Relaxed surfaces of SeTe2O9 (P-3c1)

Miller indices refer to the conventional cell with roughly a = 4.8 Å, c = 12.8 Å. A slab's termination, or an adsorbate's site, needn't be the most stable one. Unless it was free, the lattice is the bulk crystal's, which may come from another functional.

A (01-13) slab (72 O, 8 Se and 16 Te atoms), relaxed in r2SCAN+rVV10 with the first 36 atoms held:
96
Lattice="4.8004 0 0 -2.4002 17.8624 0 0 0 26.1957" pbc="T T F"
O 1.71 2.289 11.042
O 1.485 14.193 10.964
O -0.916 8.246 11.121
Te 0 9.937 11.325
O 0.855 11.637 11.47
O 3.193 5.877 11.594
O -1.709 17.67 11.625
Se 2.4 7.48 11.786
O -0.691 15.152 11.947
O 1.607 9.082 11.978
O 3.946 3.322 12.102
Te 0 5.023 12.247
O 0.916 6.714 12.452
O 3.091 12.671 12.53
O 3.316 0.766 12.609
Te 2.4 2.457 12.814
O 1.545 4.158 12.958
O -0.691 10.19 13.113
O 1.607 16.26 13.082
Se 0 0 13.274
O 3.092 7.673 13.435
O 0.793 1.603 13.466
O 0.855 13.705 13.59
Te 0 15.405 13.735
O -0.916 17.096 13.94
O -0.691 5.191 14.018
O 1.485 11.149 14.097
Te 2.4 12.84 14.302
O -1.545 14.54 14.446
O 3.092 2.71 14.601
O 0.793 8.78 14.57
Se 0 10.383 14.762
O 4.109 0.193 14.923
O -0.793 11.985 14.954
O 1.545 6.225 15.078
Te 2.4 7.926 15.223
O -0.011 1.18 6.245
O 0.912 10.273 6.322
O 3.987 0.828 7.069
O -1.234 13.767 7.318
O 2.889 2.06 7.381
Se 2.727 12.414 7.375
O 1.908 5.512 7.625
O 0.846 7.876 7.63
O 3.169 8.756 7.776
Te 0.068 9.637 7.752
O -0.878 11.279 8.077
Te 2.406 7.055 8.402
O 0.772 2.986 8.545
Se -0.166 4.547 8.841
O 1.733 12.373 8.933
O 1.434 0.41 9.046
O -0.792 6.46 9.108
O -2.015 15.913 9.081
Te 2.29 2.106 9.217
O 3.192 3.824 9.516
O 0.713 9.743 9.532
O 3.927 1.289 9.803
Te 2.3 17.425 9.921
O 1.667 7.352 10.149
O -0.843 13.289 10.127
Se 0.047 14.927 10.341
O 0.644 4.798 10.4
O 3.226 10.729 10.623
O 0.695 16.756 10.6
Te 2.407 12.477 10.74
O 3.32 9.609 15.444
O 0.687 15.587 15.51
O 0.857 3.669 15.659
Te -0.02 5.42 15.831
O 1.679 1.117 15.944
O -0.872 7.133 16.016
O 1.75 13.069 16.135
Se 2.321 2.903 16.198
O 0.687 10.545 16.431
O 3.268 4.576 16.506
Te 0.081 0.398 16.645
O -1.53 16.542 16.748
O 1.607 8.147 16.917
O -0.78 13.943 17.106
Te 0.108 15.707 17.346
O 4.44 1.9 17.528
O 3.071 11.372 17.48
O 0.934 17.434 17.492
O 0.787 5.562 17.681
Se 2.566 13.182 17.702
O 1.591 14.851 18.035
Te -0.171 10.538 18.163
O 0.273 6.606 18.518
O -1.088 8.94 18.453
Te 2.01 7.83 18.718
O 0.436 11.983 19.034
O 1.218 9.468 19.201
O -0.518 15.809 19.19
O -1.645 16.973 19.452
O 2.394 16.64 20.329

A (01-13) slab (72 O, 8 Se and 16 Te atoms), relaxed in r2SCAN+rVV10 with the first 36 atoms held:
96
Lattice="4.8004 0 0 -2.4002 17.8624 0 0 0 26.1957" pbc="T T F"
O 1.71 2.289 11.042
O 1.485 14.193 10.964
O -0.916 8.246 11.121
Te 0 9.937 11.325
O 0.855 11.637 11.47
O 3.193 5.877 11.594
O -1.709 17.67 11.625
Se 2.4 7.48 11.786
O -0.691 15.152 11.947
O 1.607 9.082 11.978
O 3.946 3.322 12.102
Te 0 5.023 12.247
O 0.916 6.714 12.452
O 3.091 12.671 12.53
O 3.316 0.766 12.609
Te 2.4 2.457 12.814
O 1.545 4.158 12.958
O -0.691 10.19 13.113
O 1.607 16.26 13.082
Se 0 0 13.274
O 3.092 7.673 13.435
O 0.793 1.603 13.466
O 0.855 13.705 13.59
Te 0 15.405 13.735
O -0.916 17.096 13.94
O -0.691 5.191 14.018
O 1.485 11.149 14.097
Te 2.4 12.84 14.302
O -1.545 14.54 14.446
O 3.092 2.71 14.601
O 0.793 8.78 14.57
Se 0 10.383 14.762
O 4.109 0.193 14.923
O -0.793 11.985 14.954
O 1.545 6.225 15.078
Te 2.4 7.926 15.223
O -0.091 1.044 6.221
O 0.913 10.274 6.323
O 3.902 0.752 7.064
O -1.234 13.767 7.317
O 2.902 2.063 7.387
Se 2.728 12.413 7.375
O 1.907 5.511 7.628
O 0.847 7.876 7.631
O 3.17 8.756 7.776
Te 0.068 9.637 7.752
O -0.876 11.28 8.078
Te 2.407 7.055 8.403
O 0.773 2.985 8.543
Se -0.164 4.545 8.84
O 1.734 12.373 8.933
O 1.434 0.412 9.043
O -0.791 6.46 9.107
O -2.013 15.913 9.082
Te 2.291 2.107 9.218
O 3.192 3.824 9.515
O 0.713 9.743 9.532
O 3.927 1.289 9.808
Te 2.3 17.426 9.921
O 1.667 7.353 10.15
O -0.844 13.289 10.127
Se 0.048 14.927 10.34
O 0.645 4.797 10.4
O 3.226 10.729 10.623
O 0.695 16.756 10.599
Te 2.407 12.477 10.74
O 3.32 9.609 15.444
O 0.688 15.588 15.51
O 0.857 3.669 15.66
Te -0.021 5.42 15.831
O 1.68 1.116 15.945
O -0.872 7.132 16.016
O 1.75 13.071 16.136
Se 2.322 2.904 16.198
O 0.687 10.546 16.431
O 3.267 4.575 16.506
Te 0.081 0.398 16.645
O -1.531 16.542 16.752
O 1.607 8.146 16.917
O -0.779 13.943 17.105
Te 0.109 15.706 17.345
O 4.44 1.899 17.529
O 3.071 11.373 17.48
O 0.935 17.434 17.494
O 0.786 5.562 17.681
Se 2.566 13.182 17.703
O 1.589 14.851 18.041
Te -0.171 10.538 18.163
O 0.273 6.607 18.518
O -1.089 8.941 18.453
Te 2.009 7.83 18.718
O 0.435 11.983 19.034
O 1.217 9.468 19.201
O -0.523 15.804 19.188
O -1.608 16.997 19.454
O 2.482 16.721 20.391

A (11-26) slab (126 O, 14 Se and 28 Te atoms), relaxed in r2SCAN+rVV10:
168
Lattice="8.3146 0 0 0 19.2591 0 0 0 26.7098" pbc="T T F"
O 3.574 5.263 6.868
O 6.02 14.421 7.239
O 0.956 6.192 7.4
O 5.356 0.42 7.727
O 0.234 7.218 8.024
O 2.946 13.751 8.122
O 2.856 7.671 8.244
O 0.155 9.963 8.249
Te 2.695 5.722 8.342
O 0.101 13.945 8.422
O 5.606 16.72 8.362
O 5.429 8.435 8.532
Te 6.986 15.232 8.482
Se 3.949 2.684 8.636
O 8.11 3.774 8.57
Se 0.034 12.188 8.607
O 5.427 3.506 8.742
O 8.304 16.549 8.689
Te 1.366 8.718 8.753
O 2.652 16.898 8.757
O 2.669 3.767 8.912
O 5.47 9.746 8.918
O 2.746 10.06 8.999
Te 5.579 18.454 8.985
O 4.191 5.917 9.607
O 7.015 12.028 9.738
O 1.306 12.125 9.735
O 6.763 5.86 9.772
O 4.139 11.925 9.832
O 1.138 18.8 9.814
Te 7.013 3.966 9.945
O 1.527 5.842 9.928
Te 2.838 13.461 9.864
O 7.111 1.687 10.094
Te 1.487 16.699 10.088
O 7.07 18.485 10.058
O 4.133 18.626 10.142
O 3.945 1.933 10.235
Te 5.455 7.202 10.199
Se 4.065 10.201 10.221
O 4.266 14.705 10.345
O 6.862 14.918 10.331
O 1.549 14.838 10.439
Se 0.008 0.611 10.517
O 1.243 1.869 10.57
O 7.053 8.32 10.554
O 1.286 8.393 10.616
O 4.065 8.469 10.686
O 5.704 3.814 11.378
O 8.292 4.129 11.391
O 5.472 10.421 11.433
O 2.682 3.941 11.525
O 8.268 10.271 11.516
O 2.865 10.415 11.543
O 5.379 16.872 11.477
O 0.138 16.806 11.562
O 2.809 16.98 11.586
Te 1.392 5.345 11.744
Te 6.909 11.63 11.674
Te 5.543 14.952 11.714
Te 2.759 2.067 11.777
Se 8.266 8.47 11.824
O 2.757 13.048 11.802
O 5.665 13.061 11.916
Se 4.094 18.105 11.899
O 5.401 6.624 12.043
O 0.036 6.697 12.027
O 0.014 12.909 11.957
O 2.865 0.153 12.077
O 8.267 0.171 12.139
O 2.845 6.56 12.144
O 5.458 0.024 12.174
O 4.203 2.277 12.971
O 7.023 15.13 12.954
O 6.839 2.082 13.092
O 1.269 8.642 13.065
O 7.023 8.573 13.085
O 4.195 14.98 13.1
O 1.286 15.082 13.144
O 1.463 2.134 13.161
Te 1.47 13.164 13.166
Te 5.601 3.54 13.313
O 4.073 8.495 13.257
Se 4.157 6.696 13.355
Te 2.713 9.851 13.397
Se 0 16.325 13.355
Te 6.844 0.228 13.544
O 4.241 4.896 13.453
O 6.851 11.258 13.548
O 7.046 4.75 13.645
O 1.292 4.819 13.625
O 1.475 11.309 13.618
O 7.028 17.569 13.566
O 4.119 17.67 13.61
O 4.112 11.114 13.739
O 1.292 17.521 13.755
O 2.857 13.368 14.536
O 5.47 6.831 14.565
O 0.048 13.22 14.571
O 5.449 13.238 14.632
O 8.279 6.694 14.683
O 2.914 6.767 14.667
O 2.65 0.33 14.793
O 8.301 0.483 14.753
Se 4.22 14.546 14.811
O 5.557 0.343 14.908
Se 0.049 4.922 14.886
Te 5.556 11.325 14.932
Te 1.406 1.761 15.036
Te 6.923 8.046 14.966
Te 2.772 17.698 14.995
O 5.506 15.671 15.123
O 8.177 15.844 15.148
O 5.449 2.976 15.166
O 0.046 3.121 15.194
O 5.633 9.45 15.185
O 2.936 15.778 15.233
O 2.843 2.97 15.276
O 0.023 9.262 15.318
O 2.611 9.577 15.332
O 4.249 4.922 16.023
O 7.029 4.998 16.094
O 7.072 11.522 16.139
O 1.262 5.072 16.156
Se 8.306 12.78 16.192
O 6.766 17.813 16.27
O 1.452 17.732 16.379
O 4.049 17.945 16.365
Se 4.249 3.19 16.489
Te 2.859 6.189 16.511
O 4.369 11.459 16.475
O 1.203 11.704 16.616
O 4.181 14.024 16.568
Te 6.827 15.952 16.621
O 1.245 14.165 16.652
O 6.787 7.55 16.782
Te 1.301 9.425 16.765
Te 5.477 19.189 16.846
O 4.175 1.466 16.877
O 1.552 7.531 16.938
O 7.177 13.851 16.895
O 7.008 1.267 16.975
O 1.299 1.364 16.971
O 4.124 7.475 17.103
O 5.569 3.331 17.71
Te 2.736 14.197 17.725
O 2.844 3.645 17.792
O 5.645 9.624 17.798
Te 6.949 4.674 17.957
O 2.888 9.885 17.967
O 5.662 15.753 17.953
O 0.011 16.101 18.021
Se 8.28 1.203 18.102
O 0.205 9.617 18.14
Se 4.365 10.708 18.074
O 2.886 4.956 18.178
Te 1.328 17.419 18.228
O 2.708 15.931 18.348
O 8.214 18.705 18.288
Te 5.62 7.669 18.368
O 8.16 3.428 18.461
O 5.458 5.72 18.466
O 5.369 18.899 18.588
O 8.081 6.173 18.685
O 2.958 12.972 18.983
O 7.359 7.199 19.31
O 2.295 18.23 19.471
O 4.741 8.129 19.842

A (01-13) slab (72 O, 8 Se and 16 Te atoms), relaxed in r2SCAN+rVV10 with the first 36 atoms held:
96
Lattice="4.8004 0 0 -2.4002 17.8624 0 0 0 26.0406" pbc="T T F"
O 1.71 2.289 11.042
O 1.485 14.193 10.964
O -0.916 8.246 11.121
Te 0 9.937 11.325
O 0.855 11.637 11.47
O 3.193 5.877 11.594
O -1.709 17.67 11.625
Se 2.4 7.48 11.786
O -0.691 15.152 11.947
O 1.607 9.082 11.978
O 3.946 3.322 12.102
Te 0 5.023 12.247
O 0.916 6.714 12.452
O 3.091 12.671 12.53
O 3.316 0.766 12.609
Te 2.4 2.457 12.814
O 1.545 4.158 12.958
O -0.691 10.19 13.113
O 1.607 16.26 13.082
Se 0 0 13.274
O 3.092 7.673 13.435
O 0.793 1.603 13.466
O 0.855 13.705 13.59
Te 0 15.405 13.735
O -0.916 17.096 13.94
O -0.691 5.191 14.018
O 1.485 11.149 14.097
Te 2.4 12.84 14.302
O -1.545 14.54 14.446
O 3.092 2.71 14.601
O 0.793 8.78 14.57
Se 0 10.383 14.762
O 4.109 0.193 14.923
O -0.793 11.985 14.954
O 1.545 6.225 15.078
Te 2.4 7.926 15.223
O 0.842 10.195 6.332
O 3.537 3.761 7.241
O -1.426 13.796 7.214
Se 2.595 12.414 7.346
O 3.269 2.452 7.413
O 0.639 7.822 7.575
Te -0.082 9.635 7.749
O 1.28 5.316 7.947
O 3.037 8.744 7.927
O -0.904 11.353 7.999
Te 2.149 6.968 8.348
O 1.238 16.47 8.267
O 0.739 2.95 8.596
O 1.002 15.186 8.569
O 3.822 6.105 8.67
Se -0.179 4.446 8.835
O 1.439 0.426 8.955
O 1.719 12.363 8.951
Te 2.327 2.125 9.271
O 0.656 9.726 9.499
O -1.407 15.77 9.582
O 3.228 3.8 9.707
O 3.899 1.183 9.801
Te 2.357 17.349 9.864
O -0.778 13.398 10.048
O 1.662 7.345 10.128
Se 0.035 15.034 10.338
O 0.617 4.863 10.392
O 3.252 10.795 10.598
Te 2.416 12.534 10.735
O 0.785 16.615 10.723
O 0.927 3.722 15.505
O 3.326 9.616 15.461
O 0.725 15.524 15.508
Te -0.015 5.333 15.821
O 1.586 1.283 15.88
O -0.897 7.077 16.022
O 1.728 13.078 16.121
Se 2.347 2.862 16.314
O 3.188 4.544 16.505
O 0.663 10.591 16.458
O -1.667 16.458 16.74
Te 0.043 0.557 16.783
O 3.893 2.196 16.888
O 1.585 8.188 16.912
O -0.804 13.917 17.113
Te 0.034 15.862 17.223
O 0.771 17.581 17.335
O 3.04 11.452 17.611
O 0.741 5.578 17.711
Se 2.602 13.141 17.651
O 1.68 2.992 17.836
Te -0.123 10.498 18.215
O -1.148 8.991 18.404
O 0.699 0.69 18.477
O 0.223 6.652 18.509
O 1.009 15.131 18.529
Te 1.973 7.753 18.685
O 0.455 11.939 19.094
O 1.19 9.382 19.246

A (11-22) slab (90 O, 10 Se and 20 Te atoms), relaxed in r2SCAN+rVV10 with the first 46 atoms held:
120
Lattice="8.3146 0 0 0 13.6588 0 0 0 25.4456" pbc="T T F"
O 7 1.42 10.767
O 2.677 12.734 10.799
O 5.638 12.734 10.799
O 1.256 1.384 10.862
O 4.216 1.341 10.977
O 0 12.677 10.953
Te 2.772 4.559 11.207
Te 6.929 11.389 11.207
O 4.216 7.971 11.509
O 5.472 10.147 11.479
O 1.256 7.928 11.624
O 2.901 10.111 11.574
O 7 7.892 11.719
O 8.256 10.068 11.689
Te 5.543 6.65 11.992
Te 1.386 13.479 11.992
O 8.256 3.038 12.222
O 4.157 5.362 12.246
O 2.901 2.995 12.336
O 5.472 2.96 12.432
O 1.481 5.304 12.399
O 6.834 5.304 12.399
Se 4.157 1.768 12.723
Se 0 8.597 12.723
O 2.842 0.576 13.014
O 1.481 11.891 13.046
O 6.834 11.891 13.046
O 5.414 0.541 13.109
O 0.059 0.498 13.224
O 4.157 11.833 13.2
Te 6.929 3.716 13.454
Te 2.772 10.545 13.454
O 1.315 9.303 13.726
O 0.059 7.127 13.757
O 7.058 9.267 13.821
O 5.414 7.084 13.871
O 4.099 9.224 13.936
O 2.842 7.048 13.966
Te 1.386 5.806 14.239
Te 5.543 12.635 14.239
O 4.099 2.195 14.469
O 0 4.518 14.493
O 7.058 2.152 14.583
O 2.677 4.461 14.647
O 5.638 4.461 14.647
O 1.315 2.116 14.679
O 5.826 9.437 6.613
O 0.908 7.326 6.683
O 3.35 3.865 7.018
O 0.224 10.633 7.001
O 3.726 7.192 7.19
O 1.327 6.567 7.511
Te 1.463 1.776 7.648
Te 5.212 8.091 7.592
O 0.054 4.951 7.781
O 6.685 6.918 7.752
O 5.488 4.652 7.927
O 1.409 0.002 8.174
Se 4.211 3.434 8.318
O 6.851 0.004 8.42
O 5.395 2.223 8.387
Se 0.094 10.331 8.547
O 0.02 2.333 8.744
O 4.178 13.549 8.66
O 2.886 2.187 8.799
Te 6.969 5.366 8.935
O 8.313 8.672 8.943
Te 2.789 12.291 8.891
O 6.974 10.909 9.268
O 2.785 8.674 9.442
O 5.385 8.659 9.412
O 4.099 10.774 9.41
Te 5.665 0.596 9.61
O 1.244 10.87 9.566
Te 1.366 7.423 9.781
O 4.145 3.982 9.962
O 2.681 6.07 10.034
O 7.02 3.848 10.146
O 5.657 6.155 10.137
O 8.219 6.282 10.112
O 1.299 3.834 10.207
Se 8.265 2.615 10.515
Se 4.17 9.45 10.487
Se 0.05 0.921 14.931
Se 4.145 7.745 14.959
O 7.015 13.361 15.239
O 0.096 10.913 15.334
O 2.657 11.04 15.309
O 1.295 13.347 15.3
O 5.633 11.124 15.412
O 4.17 13.213 15.483
Te 6.948 9.772 15.664
Te 2.649 2.94 15.835
O 7.071 6.325 15.88
O 4.216 6.421 16.035
O 2.93 8.536 16.034
O 5.53 8.521 16.004
O 1.341 6.286 16.178
O 0.001 8.523 16.503
Te 1.345 11.829 16.51
O 5.428 1.349 16.646
Te 5.526 4.904 16.554
O 8.295 1.203 16.702
O 4.137 3.646 16.786
Se 8.22 6.864 16.899
O 1.464 3.532 17.025
Se 4.104 0.102 17.127
O 2.919 1.313 17.059
O 6.906 3.534 17.272
O 2.826 12.543 17.518
O 1.63 10.277 17.693
O 8.26 12.244 17.664
Te 6.851 1.76 17.798
Te 3.102 9.104 17.854
O 6.987 10.628 17.934
O 4.588 10.003 18.256
O 8.09 6.562 18.444
O 4.965 13.329 18.428
O 2.489 7.758 18.833
O 7.406 9.869 18.763

A (01-14) slab (90 O, 10 Se and 20 Te atoms), relaxed in r2SCAN+rVV10:
120
Lattice="4.8004 0 0 0 20.9772 0 0 0 26.2556" pbc="T T F"
O 0.293 2.946 6.254
O 4.51 13.434 6.254
O 2.483 1.476 6.995
O 2.32 11.965 6.995
O 4.203 8.261 7.07
O 0.6 18.75 7.07
Te 0.266 4.438 7.189
Te 4.537 14.927 7.189
O 2.33 4.546 7.417
O 2.473 15.035 7.417
O 2.816 5.806 7.912
O 1.987 16.295 7.912
O 1.612 9.513 7.955
O 3.191 20.001 7.955
Se 2.385 0.471 8.199
Se 2.418 10.96 8.199
O 0.83 0.063 8.696
Te 4.743 8.615 8.718
O 3.973 10.552 8.696
Te 0.06 19.104 8.718
O 4.33 3.562 8.93
O 0.473 14.05 8.93
O 0.815 6.939 8.989
O 3.988 17.427 8.989
O 3.109 1.142 9.595
O 1.694 11.631 9.595
O 3.191 7.967 9.669
O 1.612 18.456 9.669
Te 2.404 6.257 9.814
Te 2.399 16.746 9.814
O 1.542 4.567 9.918
O 3.261 15.056 9.918
O 0.653 9.161 10.448
O 4.15 19.649 10.448
O 0.833 2.283 10.581
Se 0.011 3.917 10.572
O 4.024 5.538 10.604
O 3.97 12.771 10.581
Se 4.792 14.406 10.572
O 0.779 16.027 10.604
O 3.335 3.216 11.329
O 1.468 13.704 11.329
Te 2.401 1.545 11.387
O 3.242 10.32 11.399
Te 2.402 12.034 11.387
O 1.561 20.809 11.399
O 1.692 6.749 11.531
O 3.112 17.237 11.531
O 3.951 0.762 12.157
O 0.685 4.299 12.23
Te 4.795 9.539 12.229
O 0.852 11.251 12.157
O 4.118 14.787 12.23
Te 0.008 20.028 12.229
O 3.886 7.839 12.295
O 0.917 18.328 12.295
O 1.611 8.809 13.006
O 3.192 19.297 13.006
O 1.701 1.946 13.097
Se 2.402 7.19 13.097
O 3.102 12.434 13.097
Se 2.402 17.679 13.097
O 3.192 5.571 13.188
O 1.611 16.06 13.188
O 0.917 6.54 13.899
O 3.886 17.029 13.899
O 3.951 3.129 14.037
Te 0.008 4.841 13.965
O 4.118 10.081 13.964
O 0.852 13.618 14.037
Te 4.795 15.33 13.965
O 0.685 20.57 13.964
O 3.112 7.631 14.663
O 1.692 18.12 14.663
Te 2.401 2.346 14.807
O 1.561 4.06 14.795
Te 2.402 12.835 14.807
O 3.242 14.548 14.795
O 3.335 0.675 14.865
O 1.468 11.164 14.865
O 0.833 1.609 15.613
O 0.779 8.841 15.59
Se 4.792 10.463 15.622
O 3.97 12.097 15.613
O 4.024 19.33 15.59
Se 0.011 20.952 15.622
O 4.15 5.219 15.746
O 0.653 15.708 15.746
O 3.261 9.813 16.276
O 1.542 20.301 16.276
Te 2.399 8.123 16.381
Te 2.404 18.612 16.381
O 1.612 6.413 16.525
O 3.191 16.902 16.525
O 3.109 2.749 16.599
O 1.694 13.238 16.599
O 3.988 7.441 17.205
O 0.815 17.93 17.205
O 4.33 0.33 17.264
O 0.473 10.818 17.264
O 0.83 3.828 17.498
Te 0.06 5.765 17.476
O 3.973 14.317 17.498
Te 4.743 16.253 17.476
Se 2.385 3.42 17.995
Se 2.418 13.909 17.995
O 3.191 4.867 18.239
O 1.612 15.356 18.239
O 1.987 8.574 18.282
O 2.816 19.062 18.282
O 2.473 9.834 18.777
O 2.33 20.322 18.777
Te 4.537 9.942 19.005
Te 0.266 20.43 19.005
O 0.6 6.119 19.124
O 4.203 16.607 19.124
O 2.483 2.415 19.199
O 2.32 12.904 19.199
O 0.293 0.946 19.94
O 4.51 11.434 19.94
